Relaxed surfaces of LiNaSc2Te4 (R-3m)

Miller indices refer to the conventional cell with roughly a = 4.2 Å, c = 43.1 Å. A slab's termination, or an adsorbate's site, needn't be the most stable one. Unless it was free, the lattice is the bulk crystal's, which may come from another functional.

A (01-18) slab (4 Li, 4 Na, 8 Sc and 16 Te atoms), relaxed in r2SCAN+rVV10:
32
Lattice="4.1769 0 0 0 17.2836 0 0 0 24.2048" pbc="T T F"
Te 0 4.178 7.258
Te 0 13.124 7.445
Na 2.088 6.612 7.473
Te 0 0.213 7.641
Te 0 9.147 7.626
Li 2.088 15.206 7.805
Sc 2.088 2.283 7.851
Sc 2.088 11.197 7.923
Li 0 13.246 10.318
Na 0 4.623 10.37
Sc 0 0.154 10.573
Sc 0 9.028 10.566
Te 2.088 2.236 10.665
Te 2.088 7.006 10.665
Te 2.088 11.118 10.722
Te 2.088 15.394 10.678
Te 0 0.183 13.54
Te 0 4.953 13.54
Te 0 9.079 13.527
Te 0 13.354 13.483
Sc 2.088 7.035 13.632
Sc 2.088 15.444 13.639
Na 2.088 2.566 13.835
Li 2.088 11.227 13.887
Sc 0 13.275 16.282
Sc 0 4.907 16.353
Li 0 9.267 16.4
Te 2.088 6.976 16.564
Te 2.088 15.326 16.579
Na 0 0.577 16.732
Te 2.088 11.348 16.76
Te 2.088 3.011 16.947

A (0 1 -1 11) slab (8 Li, 8 Na, 16 Sc and 32 Te atoms), relaxed in r2SCAN+rVV10:
64
Lattice="8.3539 0 0 2.0885 19.5344 0 0 0 25.5227" pbc="T T F"
Te 2.116 2.328 7.778
Te 6.238 2.328 7.778
Li 8.354 0.7 7.88
Te 2.088 6.271 8.102
Te 6.265 6.271 8.101
Sc 4.177 4.319 8.359
Sc 8.354 4.294 8.364
Na 4.176 8.572 8.711
Na 8.355 8.573 8.71
Te 2.089 10.98 9.268
Te 6.265 10.98 9.272
Te 2.088 14.934 9.631
Te 6.266 14.905 9.598
Sc 4.165 12.961 9.815
Sc 8.366 12.961 9.815
Li 4.231 16.846 10.127
Li 8.299 16.846 10.127
Te 2.088 19.158 10.386
Te 6.265 19.177 10.396
Sc 2.112 1.684 10.641
Sc 6.242 1.684 10.641
Te 4.177 3.737 11.109
Te 8.354 3.715 11.115
Na 2.079 6.132 11.239
Na 6.275 6.129 11.239
Te 4.181 8.435 11.944
Te 8.35 8.438 11.944
Sc 2.09 10.427 12.208
Sc 6.264 10.433 12.166
Te 4.181 12.494 12.574
Te 8.35 12.493 12.573
Li 2.087 14.63 12.76
Li 6.266 14.615 12.763
Te 4.173 16.75 12.949
Te 8.358 16.751 12.949
Sc 6.264 18.818 13.314
Sc 2.09 18.811 13.357
Te 2.085 1.275 13.579
Te 6.269 1.272 13.579
Na 4.186 3.578 14.284
Na 8.344 3.581 14.284
Te 2.089 5.973 14.414
Te 6.265 5.995 14.408
Sc 4.154 8.026 14.882
Sc 8.377 8.026 14.882
Te 2.088 10.068 15.127
Te 6.266 10.087 15.136
Li 4.122 12.398 15.396
Li 8.408 12.398 15.396
Sc 4.189 16.283 15.708
Sc 8.342 16.284 15.708
Te 2.088 14.339 15.925
Te 6.265 14.311 15.892
Te 2.089 18.265 16.251
Te 6.265 18.265 16.255
Na 2.09 1.138 16.812
Na 6.264 1.137 16.813
Sc 2.088 5.391 17.164
Sc 6.266 5.416 17.159
Te 4.177 3.439 17.421
Te 8.354 3.439 17.422
Li 6.265 9.01 17.643
Te 4.15 7.381 17.745
Te 8.381 7.382 17.744

A (01-15) slab (8 Li, 8 Na, 16 Sc and 32 Te atoms), relaxed in r2SCAN+rVV10 with the first 26 atoms held:
64
Lattice="8.3539 0 0 2.0885 15.557 0 0 0 28.2386" pbc="T T F"
Sc 4.177 10.045 11.673
Sc 8.354 10.045 11.673
Te 2.088 8.044 12.139
Te 6.265 8.044 12.139
Na 4.177 5.676 12.452
Na 8.354 5.676 12.452
Te 2.088 3.308 12.765
Te 6.265 3.308 12.765
Sc 4.177 1.306 13.231
Sc 8.354 1.306 13.231
Te 4.177 14.852 13.694
Te 8.354 14.852 13.694
Li 2.088 12.753 14.119
Li 6.265 12.753 14.119
Te 4.177 10.655 14.545
Te 8.354 10.655 14.545
Sc 2.088 8.643 15.007
Sc 6.265 8.643 15.007
Te 4.177 6.642 15.474
Te 8.354 6.642 15.474
Na 2.088 4.274 15.787
Na 6.265 4.274 15.787
Te 4.177 1.906 16.099
Te 8.354 1.906 16.099
Sc 4.177 15.462 16.566
Sc 8.354 15.462 16.566
Te 4.187 13.265 7.696
Te 8.344 13.263 7.697
Li 2.088 14.901 7.893
Sc 2.09 11.511 8.58
Sc 6.264 11.537 8.586
Te 4.189 9.464 8.78
Te 8.342 9.468 8.778
Na 6.28 7.045 9.056
Na 2.074 7.055 9.063
Te 8.355 4.642 9.226
Te 4.176 4.685 9.231
Sc 2.118 2.878 10.014
Sc 6.236 2.879 10.014
Te 4.177 0.807 10.281
Te 8.354 0.804 10.253
Li 4.257 14.175 10.418
Li 8.273 14.174 10.418
Te 2.088 12.103 11.328
Te 6.265 12.106 11.331
Te 2.089 13.401 16.908
Te 6.265 13.403 16.911
Li 4.097 11.332 17.82
Li 8.434 11.333 17.821
Te 2.088 9.143 17.957
Te 6.266 9.146 17.985
Sc 4.148 7.071 18.225
Sc 8.383 7.07 18.225
Te 2.089 5.265 19.008
Te 6.265 5.307 19.013
Na 4.191 2.895 19.176
Na 8.34 2.905 19.182
Te 2.076 0.485 19.458
Te 6.278 0.482 19.46
Sc 2.09 13.969 19.653
Sc 6.264 13.995 19.659
Li 6.266 10.606 20.345
Te 4.167 12.242 20.543
Te 8.364 12.244 20.542
